Relaxed surfaces of Ni4N (Pm-3m)

Miller indices refer to the conventional cell with roughly a = 3.7 Å. A slab's termination, or an adsorbate's site, needn't be the most stable one. Unless it was free, the lattice is the bulk crystal's, which may come from another functional.

A (100) slab with H2O added as an adsorbate (2 H, 16 N, 64 Ni and 1 O atoms, net moment 23.7 μB), relaxed in r2SCAN with the first 40 atoms held:
83
Lattice="7.3881 0 0 0 7.3881 0 0 0 26.9676" pbc="T T F"
N 1.847 1.847 5.666
N 5.541 1.847 5.666
N 1.847 5.541 5.666
N 5.541 5.541 5.666
Ni 1.847 0 5.884
Ni 5.541 0 5.884
Ni 0 1.847 5.884
Ni 3.694 1.847 5.884
Ni 1.847 3.694 5.884
Ni 5.541 3.694 5.884
Ni 0 5.541 5.884
Ni 3.694 5.541 5.884
Ni 0 0 7.635
Ni 3.694 0 7.635
Ni 1.847 1.847 7.591
Ni 5.541 1.847 7.591
Ni 0 3.694 7.635
Ni 3.694 3.694 7.635
Ni 1.847 5.541 7.591
Ni 5.541 5.541 7.591
Ni 1.847 0 9.439
Ni 5.541 0 9.439
Ni 0 1.847 9.439
Ni 3.694 1.847 9.439
Ni 1.847 3.694 9.439
Ni 5.541 3.694 9.439
Ni 0 5.541 9.439
Ni 3.694 5.541 9.439
N 1.847 1.847 9.46
N 5.541 1.847 9.46
N 1.847 5.541 9.46
N 5.541 5.541 9.46
Ni 0 0 11.309
Ni 3.694 0 11.309
Ni 1.847 1.847 11.309
Ni 5.541 1.847 11.309
Ni 0 3.694 11.309
Ni 3.694 3.694 11.309
Ni 1.847 5.541 11.309
Ni 5.541 5.541 11.309
Ni 1.849 0.001 13.153
Ni 5.54 0.001 13.16
Ni 0.002 1.847 13.154
N 1.847 1.846 13.192
Ni 3.693 1.847 13.153
N 5.541 1.847 13.166
Ni 1.849 3.692 13.154
Ni 5.54 3.693 13.161
Ni 0.002 5.54 13.161
N 1.848 5.54 13.166
Ni 3.693 5.54 13.162
N 5.542 5.54 13.156
Ni 0.013 0.009 14.994
Ni 3.686 0.01 14.989
Ni 1.841 1.842 15.038
Ni 5.546 1.84 15.013
Ni 0.01 3.684 14.991
Ni 3.684 3.682 14.986
Ni 1.839 5.542 15.014
Ni 5.553 5.547 14.999
Ni 5.555 0.002 16.818
Ni 3.693 1.835 16.834
Ni 1.837 3.692 16.835
Ni 5.548 3.692 16.789
Ni 3.695 5.542 16.774
Ni 0.005 5.551 16.832
Ni 0.001 1.846 16.861
N 5.54 1.848 16.894
N 1.851 5.539 16.894
N 5.544 5.541 16.863
Ni 1.845 7.387 16.862
N 1.847 1.845 16.968
Ni 3.74 3.734 18.579
Ni 7.345 3.747 18.595
Ni 3.745 7.346 18.592
Ni 7.351 7.346 18.609
Ni 5.524 1.874 18.688
Ni 1.909 5.522 18.688
Ni 5.497 5.522 18.672
Ni 1.871 1.871 18.757
O 1.969 1.965 20.756
H 2.904 1.781 20.933
H 1.855 2.909 20.941

A (100) slab with H2O added as an adsorbate (2 H, 16 N, 64 Ni and 1 O atoms, net moment 24.3 μB), relaxed in r2SCAN with the first 40 atoms held:
83
Lattice="7.3881 0 0 0 7.3881 0 0 0 26.9676" pbc="T T F"
Ni 0 0 5.848
Ni 3.694 0 5.848
Ni 1.847 1.847 5.772
Ni 5.541 1.847 5.772
Ni 0 3.694 5.848
Ni 3.694 3.694 5.848
Ni 1.847 5.541 5.772
Ni 5.541 5.541 5.772
Ni 1.847 0 7.627
Ni 5.541 0 7.627
Ni 0 1.847 7.627
N 1.847 1.847 7.569
Ni 3.694 1.847 7.627
N 5.541 1.847 7.569
Ni 1.847 3.694 7.627
Ni 5.541 3.694 7.627
Ni 0 5.541 7.627
N 1.847 5.541 7.569
Ni 3.694 5.541 7.627
N 5.541 5.541 7.569
Ni 0 0 9.449
Ni 3.694 0 9.449
Ni 1.847 1.847 9.449
Ni 5.541 1.847 9.449
Ni 0 3.694 9.449
Ni 3.694 3.694 9.449
Ni 1.847 5.541 9.449
Ni 5.541 5.541 9.449
Ni 1.847 0 11.288
Ni 5.541 0 11.288
Ni 0 1.847 11.288
N 1.847 1.847 11.309
Ni 3.694 1.847 11.288
N 5.541 1.847 11.309
Ni 1.847 3.694 11.288
Ni 5.541 3.694 11.288
Ni 0 5.541 11.288
N 1.847 5.541 11.309
Ni 3.694 5.541 11.288
N 5.541 5.541 11.309
Ni 3.696 3.694 13.141
Ni 7.387 3.694 13.141
Ni 0 0 13.165
Ni 3.694 0 13.166
Ni 1.848 1.837 13.156
Ni 5.541 1.828 13.155
Ni 1.848 5.551 13.156
Ni 5.541 5.561 13.155
Ni 1.845 0 14.968
Ni 5.54 0 14.986
N 1.847 1.845 15.008
N 5.541 1.845 15.005
Ni 1.849 3.694 15.004
Ni 5.544 3.694 15.005
N 1.847 5.543 15.008
N 5.541 5.543 15.005
Ni 0.001 1.921 15.051
Ni 3.694 1.922 15.051
Ni 0 5.467 15.051
Ni 3.694 5.466 15.051
Ni 3.691 0 16.807
Ni 7.386 0 16.813
Ni 1.842 1.82 16.882
Ni 5.544 1.804 16.873
Ni 0.025 3.694 16.878
Ni 3.674 3.694 16.869
Ni 1.843 5.569 16.882
Ni 5.543 5.583 16.873
Ni 1.846 0.001 18.571
Ni 5.535 0 18.582
Ni 3.694 1.899 18.555
Ni 7.381 1.902 18.565
Ni 5.535 3.694 18.622
Ni 3.694 5.49 18.554
Ni 7.381 5.485 18.564
N 1.844 1.809 18.787
N 5.537 1.838 18.806
N 5.537 5.549 18.806
N 1.844 5.58 18.787
Ni 1.839 3.693 18.866
O 2.008 3.713 20.989
H 2.616 2.992 21.192
H 2.494 4.528 21.167

A (100) slab with NH3 added as an adsorbate (3 H, 17 N and 64 Ni atoms, net moment 23.5 μB), relaxed in r2SCAN with the first 40 atoms held:
84
Lattice="7.3881 0 0 0 7.3881 0 0 0 26.9676" pbc="T T F"
N 1.847 1.847 5.666
N 5.541 1.847 5.666
N 1.847 5.541 5.666
N 5.541 5.541 5.666
Ni 1.847 0 5.884
Ni 5.541 0 5.884
Ni 0 1.847 5.884
Ni 3.694 1.847 5.884
Ni 1.847 3.694 5.884
Ni 5.541 3.694 5.884
Ni 0 5.541 5.884
Ni 3.694 5.541 5.884
Ni 0 0 7.635
Ni 3.694 0 7.635
Ni 1.847 1.847 7.591
Ni 5.541 1.847 7.591
Ni 0 3.694 7.635
Ni 3.694 3.694 7.635
Ni 1.847 5.541 7.591
Ni 5.541 5.541 7.591
Ni 1.847 0 9.439
Ni 5.541 0 9.439
Ni 0 1.847 9.439
Ni 3.694 1.847 9.439
Ni 1.847 3.694 9.439
Ni 5.541 3.694 9.439
Ni 0 5.541 9.439
Ni 3.694 5.541 9.439
N 1.847 1.847 9.46
N 5.541 1.847 9.46
N 1.847 5.541 9.46
N 5.541 5.541 9.46
Ni 0 0 11.309
Ni 3.694 0 11.309
Ni 1.847 1.847 11.309
Ni 5.541 1.847 11.309
Ni 0 3.694 11.309
Ni 3.694 3.694 11.309
Ni 1.847 5.541 11.309
Ni 5.541 5.541 11.309
Ni 1.847 0.001 13.147
Ni 5.541 0.001 13.151
N 1.847 1.846 13.195
N 5.541 1.847 13.164
Ni 0.002 1.851 13.152
Ni 3.692 1.851 13.152
Ni 1.847 3.692 13.154
Ni 5.541 3.692 13.168
Ni 0.001 5.535 13.158
N 1.847 5.54 13.166
Ni 3.693 5.535 13.158
N 5.541 5.54 13.156
Ni 0.013 0.008 14.989
Ni 3.681 0.008 14.989
Ni 1.847 1.838 15.041
Ni 5.541 1.829 15.011
Ni 0.011 3.683 14.989
Ni 3.683 3.683 14.989
Ni 1.847 5.548 15.014
Ni 5.541 5.559 14.998
Ni 5.541 0.001 16.811
Ni 0 1.845 16.846
Ni 3.694 1.845 16.846
Ni 1.847 3.687 16.847
Ni 5.541 3.692 16.791
Ni 0.002 5.54 16.805
Ni 3.692 5.54 16.805
N 5.541 1.846 16.889
N 1.847 5.534 16.892
N 5.541 5.54 16.859
Ni 1.847 7.382 16.858
N 1.847 1.841 16.969
Ni 3.745 3.74 18.592
Ni 7.337 3.74 18.592
Ni 3.75 7.342 18.616
Ni 7.332 7.342 18.616
Ni 5.541 1.865 18.687
Ni 1.847 5.53 18.689
Ni 5.541 5.529 18.677
Ni 1.847 1.812 18.775
N 1.847 1.813 20.733
H 1.847 0.866 21.101
H 1.024 2.291 21.089
H 2.67 2.291 21.089

A (100) slab with NH3 added as an adsorbate (3 H, 17 N and 64 Ni atoms, net moment 24.1 μB), relaxed in r2SCAN with the first 40 atoms held:
84
Lattice="7.3881 0 0 0 7.3881 0 0 0 26.9676" pbc="T T F"
Ni 0 0 5.848
Ni 3.694 0 5.848
Ni 1.847 1.847 5.772
Ni 5.541 1.847 5.772
Ni 0 3.694 5.848
Ni 3.694 3.694 5.848
Ni 1.847 5.541 5.772
Ni 5.541 5.541 5.772
Ni 1.847 0 7.627
Ni 5.541 0 7.627
Ni 0 1.847 7.627
N 1.847 1.847 7.569
Ni 3.694 1.847 7.627
N 5.541 1.847 7.569
Ni 1.847 3.694 7.627
Ni 5.541 3.694 7.627
Ni 0 5.541 7.627
N 1.847 5.541 7.569
Ni 3.694 5.541 7.627
N 5.541 5.541 7.569
Ni 0 0 9.449
Ni 3.694 0 9.449
Ni 1.847 1.847 9.449
Ni 5.541 1.847 9.449
Ni 0 3.694 9.449
Ni 3.694 3.694 9.449
Ni 1.847 5.541 9.449
Ni 5.541 5.541 9.449
Ni 1.847 0 11.288
Ni 5.541 0 11.288
Ni 0 1.847 11.288
N 1.847 1.847 11.309
Ni 3.694 1.847 11.288
N 5.541 1.847 11.309
Ni 1.847 3.694 11.288
Ni 5.541 3.694 11.288
Ni 0 5.541 11.288
N 1.847 5.541 11.309
Ni 3.694 5.541 11.288
N 5.541 5.541 11.309
Ni 0.001 0 13.152
Ni 3.693 0 13.152
Ni 5.541 1.849 13.156
Ni 1.848 1.86 13.153
Ni 3.698 3.694 13.158
Ni 7.385 3.694 13.158
Ni 1.848 5.528 13.153
Ni 5.541 5.539 13.156
Ni 1.847 0 14.943
Ni 5.541 0 14.984
N 1.847 1.845 15.005
N 5.542 1.846 15.001
Ni 1.847 3.694 15.005
Ni 5.544 3.694 15.012
N 1.847 5.543 15.005
N 5.542 5.542 15.001
Ni 0 1.885 15.068
Ni 3.696 1.887 15.068
Ni 0 5.503 15.068
Ni 3.696 5.501 15.068
Ni 0.002 3.694 16.822
Ni 3.693 3.694 16.82
Ni 3.704 0 16.859
Ni 7.379 0 16.861
Ni 1.846 1.797 16.873
Ni 5.542 1.753 16.884
Ni 1.846 5.591 16.873
Ni 5.542 5.635 16.884
Ni 3.688 1.917 18.549
Ni 3.688 5.471 18.549
Ni 1.851 0 18.601
Ni 0.006 1.911 18.551
Ni 1.845 3.694 18.594
Ni 5.545 3.694 18.574
Ni 0.006 5.477 18.551
N 1.847 1.844 18.81
N 5.542 1.875 18.765
N 1.847 5.544 18.81
N 5.542 5.513 18.765
Ni 5.525 0 18.903
N 5.484 0 20.94
H 4.524 0 21.266
H 5.946 0.827 21.301
H 5.946 6.561 21.301

A (100) slab (16 N and 64 Ni atoms, net moment 24 μB), relaxed in r2SCAN with the first 40 atoms held:
80
Lattice="7.3881 0 0 0 7.3881 0 0 0 26.9676" pbc="T T F"
Ni 0 0 5.848
Ni 3.694 0 5.848
Ni 1.847 1.847 5.772
Ni 5.541 1.847 5.772
Ni 0 3.694 5.848
Ni 3.694 3.694 5.848
Ni 1.847 5.541 5.772
Ni 5.541 5.541 5.772
Ni 1.847 0 7.627
Ni 5.541 0 7.627
Ni 0 1.847 7.627
N 1.847 1.847 7.569
Ni 3.694 1.847 7.627
N 5.541 1.847 7.569
Ni 1.847 3.694 7.627
Ni 5.541 3.694 7.627
Ni 0 5.541 7.627
N 1.847 5.541 7.569
Ni 3.694 5.541 7.627
N 5.541 5.541 7.569
Ni 0 0 9.449
Ni 3.694 0 9.449
Ni 1.847 1.847 9.449
Ni 5.541 1.847 9.449
Ni 0 3.694 9.449
Ni 3.694 3.694 9.449
Ni 1.847 5.541 9.449
Ni 5.541 5.541 9.449
Ni 1.847 0 11.288
Ni 5.541 0 11.288
Ni 0 1.847 11.288
N 1.847 1.847 11.309
Ni 3.694 1.847 11.288
N 5.541 1.847 11.309
Ni 1.847 3.694 11.288
Ni 5.541 3.694 11.288
Ni 0 5.541 11.288
N 1.847 5.541 11.309
Ni 3.694 5.541 11.288
N 5.541 5.541 11.309
Ni 0.002 3.694 13.148
Ni 3.701 3.694 13.15
Ni 0.002 0 13.158
Ni 3.698 0 13.155
Ni 1.851 1.837 13.153
Ni 5.545 1.824 13.155
Ni 1.851 5.551 13.153
Ni 5.545 5.564 13.155
Ni 1.853 0 14.946
Ni 5.544 0 14.986
N 1.855 1.845 15.003
N 5.549 1.846 15.001
Ni 1.859 3.694 15
Ni 5.55 3.694 14.982
N 1.855 5.543 15.003
N 5.549 5.542 15.001
Ni 0.008 1.909 15.057
Ni 3.702 1.907 15.06
Ni 0.008 5.479 15.057
Ni 3.702 5.481 15.06
Ni 0.013 0 16.817
Ni 3.693 0 16.821
Ni 0.009 3.694 16.843
Ni 3.701 3.694 16.846
Ni 1.855 1.792 16.873
Ni 5.547 1.795 16.872
Ni 1.855 5.596 16.873
Ni 5.547 5.593 16.872
Ni 1.852 0 18.605
Ni 5.555 0 18.599
Ni 0.007 1.901 18.565
Ni 3.701 1.898 18.567
Ni 1.854 3.694 18.613
Ni 5.545 3.694 18.608
Ni 0.007 5.487 18.565
Ni 3.701 5.491 18.567
N 1.854 1.842 18.803
N 5.548 1.842 18.797
N 1.854 5.546 18.803
N 5.548 5.546 18.797

A (100) slab with N added as an adsorbate (17 N and 64 Ni atoms, net moment 24.8 μB), relaxed in r2SCAN with the first 40 atoms held:
81
Lattice="7.3881 0 0 0 7.3881 0 0 0 26.9676" pbc="T T F"
N 1.847 1.847 5.666
N 5.541 1.847 5.666
N 1.847 5.541 5.666
N 5.541 5.541 5.666
Ni 1.847 0 5.884
Ni 5.541 0 5.884
Ni 0 1.847 5.884
Ni 3.694 1.847 5.884
Ni 1.847 3.694 5.884
Ni 5.541 3.694 5.884
Ni 0 5.541 5.884
Ni 3.694 5.541 5.884
Ni 0 0 7.635
Ni 3.694 0 7.635
Ni 1.847 1.847 7.591
Ni 5.541 1.847 7.591
Ni 0 3.694 7.635
Ni 3.694 3.694 7.635
Ni 1.847 5.541 7.591
Ni 5.541 5.541 7.591
Ni 1.847 0 9.439
Ni 5.541 0 9.439
Ni 0 1.847 9.439
Ni 3.694 1.847 9.439
Ni 1.847 3.694 9.439
Ni 5.541 3.694 9.439
Ni 0 5.541 9.439
Ni 3.694 5.541 9.439
N 1.847 1.847 9.46
N 5.541 1.847 9.46
N 1.847 5.541 9.46
N 5.541 5.541 9.46
Ni 0 0 11.309
Ni 3.694 0 11.309
Ni 1.847 1.847 11.309
Ni 5.541 1.847 11.309
Ni 0 3.694 11.309
Ni 3.694 3.694 11.309
Ni 1.847 5.541 11.309
Ni 5.541 5.541 11.309
Ni 0 1.847 13.12
Ni 3.694 1.847 13.1
Ni 3.694 5.541 13.106
N 1.846 1.847 13.153
N 5.542 1.847 13.153
Ni 1.85 3.695 13.207
Ni 5.538 3.695 13.207
Ni 0 5.541 13.166
N 1.846 5.541 13.168
N 5.542 5.541 13.168
Ni 1.85 7.387 13.207
Ni 5.538 7.387 13.207
Ni 3.694 0.011 15.013
Ni 1.868 1.847 15
Ni 5.52 1.847 15
Ni 0 3.708 15.001
Ni 3.694 3.683 15.013
Ni 1.861 5.541 15.024
Ni 5.527 5.541 15.024
Ni 0 7.375 15.001
Ni 1.804 0.001 16.819
Ni 5.584 0.001 16.819
Ni 0 1.847 16.769
N 1.873 1.847 16.844
N 5.515 1.847 16.844
Ni 1.804 3.693 16.819
Ni 5.584 3.693 16.819
Ni 3.694 5.541 16.814
N 1.844 5.541 16.9
N 5.544 5.541 16.9
Ni 3.694 1.847 16.984
Ni 0 5.541 16.97
Ni 3.694 3.755 18.615
Ni 3.694 7.327 18.615
Ni 0 0.075 18.686
Ni 1.827 1.847 18.686
Ni 5.561 1.847 18.686
Ni 0 3.619 18.686
Ni 1.885 5.541 18.696
Ni 5.504 5.541 18.696
N 0 1.847 19.062

A (100) slab with Cl added as an adsorbate (1 Cl, 16 N and 64 Ni atoms, net moment 23.6 μB), relaxed in r2SCAN with the first 40 atoms held:
81
Lattice="7.3881 0 0 0 7.3881 0 0 0 26.9676" pbc="T T F"
N 1.847 1.847 5.666
N 5.541 1.847 5.666
N 1.847 5.541 5.666
N 5.541 5.541 5.666
Ni 1.847 0 5.884
Ni 5.541 0 5.884
Ni 0 1.847 5.884
Ni 3.694 1.847 5.884
Ni 1.847 3.694 5.884
Ni 5.541 3.694 5.884
Ni 0 5.541 5.884
Ni 3.694 5.541 5.884
Ni 0 0 7.635
Ni 3.694 0 7.635
Ni 1.847 1.847 7.591
Ni 5.541 1.847 7.591
Ni 0 3.694 7.635
Ni 3.694 3.694 7.635
Ni 1.847 5.541 7.591
Ni 5.541 5.541 7.591
Ni 1.847 0 9.439
Ni 5.541 0 9.439
Ni 0 1.847 9.439
Ni 3.694 1.847 9.439
Ni 1.847 3.694 9.439
Ni 5.541 3.694 9.439
Ni 0 5.541 9.439
Ni 3.694 5.541 9.439
N 1.847 1.847 9.46
N 5.541 1.847 9.46
N 1.847 5.541 9.46
N 5.541 5.541 9.46
Ni 0 0 11.309
Ni 3.694 0 11.309
Ni 1.847 1.847 11.309
Ni 5.541 1.847 11.309
Ni 0 3.694 11.309
Ni 3.694 3.694 11.309
Ni 1.847 5.541 11.309
Ni 5.541 5.541 11.309
Ni 3.694 1.85 13.147
Ni 1.85 3.694 13.147
Ni 1.846 -0.001 13.165
Ni -0.001 1.846 13.165
N 1.847 1.847 13.17
N 5.541 1.846 13.168
Ni 5.542 3.693 13.15
N 1.846 5.541 13.168
Ni 3.693 5.542 13.15
N 5.541 5.541 13.167
Ni 7.387 5.534 13.165
Ni 5.534 7.387 13.165
Ni 3.698 0 14.994
Ni 5.527 1.85 15.015
Ni 1.856 1.856 15.013
Ni 0 3.698 14.994
Ni 3.692 3.692 14.989
Ni 1.85 5.527 15.015
Ni 5.537 5.537 15.02
Ni 7.383 7.383 14.991
Ni 1.826 0.009 16.826
Ni 0.009 1.826 16.826
Ni 3.704 1.814 16.814
Ni 1.814 3.704 16.814
Ni 5.559 3.697 16.795
Ni 3.697 5.559 16.795
Ni 5.609 0 16.914
N 5.554 1.847 16.894
N 1.862 1.862 16.901
N 5.544 5.544 16.891
Ni 0 5.609 16.914
N 1.847 5.554 16.894
Ni 3.67 3.67 18.577
Ni 7.387 3.735 18.586
Ni 3.735 7.387 18.586
Ni 1.841 1.841 18.708
Ni 5.513 1.953 18.68
Ni 5.439 5.439 18.689
Ni 1.953 5.513 18.68
Ni 7.379 7.379 18.731
Cl 0.958 0.958 20.521

A (100) slab with Cl added as an adsorbate (1 Cl, 16 N and 64 Ni atoms, net moment 23 μB), relaxed in r2SCAN with the first 40 atoms held:
81
Lattice="7.3881 0 0 0 7.3881 0 0 0 26.9676" pbc="T T F"
N 1.847 1.847 5.666
N 5.541 1.847 5.666
N 1.847 5.541 5.666
N 5.541 5.541 5.666
Ni 1.847 0 5.884
Ni 5.541 0 5.884
Ni 0 1.847 5.884
Ni 3.694 1.847 5.884
Ni 1.847 3.694 5.884
Ni 5.541 3.694 5.884
Ni 0 5.541 5.884
Ni 3.694 5.541 5.884
Ni 0 0 7.635
Ni 3.694 0 7.635
Ni 1.847 1.847 7.591
Ni 5.541 1.847 7.591
Ni 0 3.694 7.635
Ni 3.694 3.694 7.635
Ni 1.847 5.541 7.591
Ni 5.541 5.541 7.591
Ni 1.847 0 9.439
Ni 5.541 0 9.439
Ni 0 1.847 9.439
Ni 3.694 1.847 9.439
Ni 1.847 3.694 9.439
Ni 5.541 3.694 9.439
Ni 0 5.541 9.439
Ni 3.694 5.541 9.439
N 1.847 1.847 9.46
N 5.541 1.847 9.46
N 1.847 5.541 9.46
N 5.541 5.541 9.46
Ni 0 0 11.309
Ni 3.694 0 11.309
Ni 1.847 1.847 11.309
Ni 5.541 1.847 11.309
Ni 0 3.694 11.309
Ni 3.694 3.694 11.309
Ni 1.847 5.541 11.309
Ni 5.541 5.541 11.309
Ni 3.694 1.847 13.129
Ni 3.694 5.541 13.127
Ni 1.811 0.001 13.173
Ni 5.577 0.001 13.173
Ni 0 1.847 13.178
N 1.848 1.847 13.168
N 5.54 1.847 13.168
Ni 1.811 3.693 13.173
Ni 5.577 3.693 13.173
Ni 0 5.541 13.177
N 1.848 5.541 13.164
N 5.54 5.541 13.164
Ni 3.694 0.018 15.002
Ni 1.93 1.847 15.026
Ni 5.458 1.847 15.026
Ni 0 3.715 15.001
Ni 3.694 3.676 15.002
Ni 1.895 5.541 15.014
Ni 5.493 5.541 15.014
Ni 0 7.367 15.001
Ni 0 1.847 16.702
Ni 1.825 0 16.833
Ni 5.563 0 16.833
Ni 1.825 3.694 16.833
Ni 5.563 3.694 16.833
Ni 3.694 5.541 16.785
N 1.86 1.847 16.892
N 5.528 1.847 16.892
N 1.848 5.541 16.885
N 5.54 5.541 16.885
Ni 0 5.541 16.951
Ni 3.694 1.847 17.136
Ni 1.739 1.847 18.693
Ni 5.649 1.847 18.693
Ni 0 3.767 18.677
Ni 3.694 3.786 18.651
Ni 1.899 5.541 18.687
Ni 5.489 5.541 18.687
Ni 0 7.315 18.677
Ni 3.694 7.296 18.651
Cl 0 1.847 20.238

A (100) slab with Cl added as an adsorbate (1 Cl, 16 N and 64 Ni atoms, net moment 24.2 μB), relaxed in r2SCAN with the first 40 atoms held:
81
Lattice="7.3881 0 0 0 7.3881 0 0 0 26.9676" pbc="T T F"
N 1.847 1.847 5.666
N 5.541 1.847 5.666
N 1.847 5.541 5.666
N 5.541 5.541 5.666
Ni 1.847 0 5.884
Ni 5.541 0 5.884
Ni 0 1.847 5.884
Ni 3.694 1.847 5.884
Ni 1.847 3.694 5.884
Ni 5.541 3.694 5.884
Ni 0 5.541 5.884
Ni 3.694 5.541 5.884
Ni 0 0 7.635
Ni 3.694 0 7.635
Ni 1.847 1.847 7.591
Ni 5.541 1.847 7.591
Ni 0 3.694 7.635
Ni 3.694 3.694 7.635
Ni 1.847 5.541 7.591
Ni 5.541 5.541 7.591
Ni 1.847 0 9.439
Ni 5.541 0 9.439
Ni 0 1.847 9.439
Ni 3.694 1.847 9.439
Ni 1.847 3.694 9.439
Ni 5.541 3.694 9.439
Ni 0 5.541 9.439
Ni 3.694 5.541 9.439
N 1.847 1.847 9.46
N 5.541 1.847 9.46
N 1.847 5.541 9.46
N 5.541 5.541 9.46
Ni 0 0 11.309
Ni 3.694 0 11.309
Ni 1.847 1.847 11.309
Ni 5.541 1.847 11.309
Ni 0 3.694 11.309
Ni 3.694 3.694 11.309
Ni 1.847 5.541 11.309
Ni 5.541 5.541 11.309
Ni 5.541 -0.001 13.156
N 1.847 1.847 13.169
Ni 3.695 1.847 13.158
N 5.541 1.847 13.167
Ni 7.387 1.847 13.158
Ni 1.847 3.695 13.158
Ni 5.541 3.695 13.156
Ni -0.001 5.541 13.156
N 1.847 5.541 13.167
Ni 3.695 5.541 13.156
N 5.541 5.541 13.17
Ni 1.847 7.387 13.158
Ni 1.847 1.847 15.006
Ni 5.541 1.847 15.014
Ni 3.701 3.701 14.993
Ni 7.381 3.701 14.993
Ni 1.847 5.541 15.014
Ni 5.541 5.541 15.026
Ni 3.701 7.381 14.993
Ni 7.381 7.381 14.993
Ni 3.697 1.847 16.8
Ni 7.385 1.847 16.8
Ni 1.847 3.697 16.8
Ni 1.847 7.385 16.8
N 1.847 1.847 16.893
N 5.541 1.847 16.897
Ni 5.541 3.696 16.865
N 1.847 5.541 16.897
Ni 3.696 5.541 16.865
N 5.541 5.541 16.904
Ni 7.386 5.541 16.865
Ni 5.541 7.386 16.865
Ni 0.009 0.009 18.608
Ni 3.685 0.009 18.608
Ni 0.009 3.685 18.608
Ni 3.685 3.685 18.608
Ni 1.847 1.847 18.702
Ni 5.541 1.847 18.681
Ni 1.847 5.541 18.681
Ni 5.541 5.541 18.704
Cl 1.847 1.847 20.816

A (100) slab with NNi2 beyond the crystal's formula (4 N and 14 Ni atoms, net moment 6.1 μB), relaxed in r2SCAN:
18
Lattice="3.694 0 0 0 3.694 0 0 0 25.1181" pbc="T T F"
N 1.847 1.847 6.917
Ni 1.847 0 7.148
Ni 0 1.847 7.148
Ni 1.847 1.847 8.84
Ni 0 0 8.888
Ni 1.847 0 10.687
Ni 0 1.847 10.687
N 1.847 1.847 10.715
Ni 0 0 12.559
Ni 1.847 1.847 12.559
Ni 1.847 0 14.431
Ni 0 1.847 14.431
N 1.847 1.847 14.403
Ni 0 0 16.23
Ni 1.847 1.847 16.278
Ni 1.847 0 17.97
Ni 0 1.847 17.97
N 1.847 1.847 18.201

A (100) slab with N added as an adsorbate (5 N and 16 Ni atoms, net moment 4.3 μB), relaxed in RPBE with the first 10 atoms held:
21
Lattice="3.7615 3.7615 0 -3.7615 3.7615 0 0 0 19.622" pbc="T T F"
N -1.881 1.881 5.668
N 1.881 1.881 5.668
Ni 0 1.881 5.85
Ni -1.881 3.762 5.85
Ni 1.881 3.762 5.85
Ni 0 5.642 5.85
Ni 0 0 7.621
Ni -1.881 1.881 7.621
Ni 1.881 1.881 7.621
Ni 0 3.762 7.621
Ni 0 1.88 9.368
Ni -1.881 3.761 9.503
Ni 1.881 3.761 9.503
N -1.851 5.642 9.507
N 1.851 5.642 9.507
Ni 0 5.642 9.688
Ni 0 0.115 11.385
Ni -1.827 1.881 11.383
Ni 1.827 1.881 11.383
Ni 0 3.647 11.385
N 0 1.881 11.871
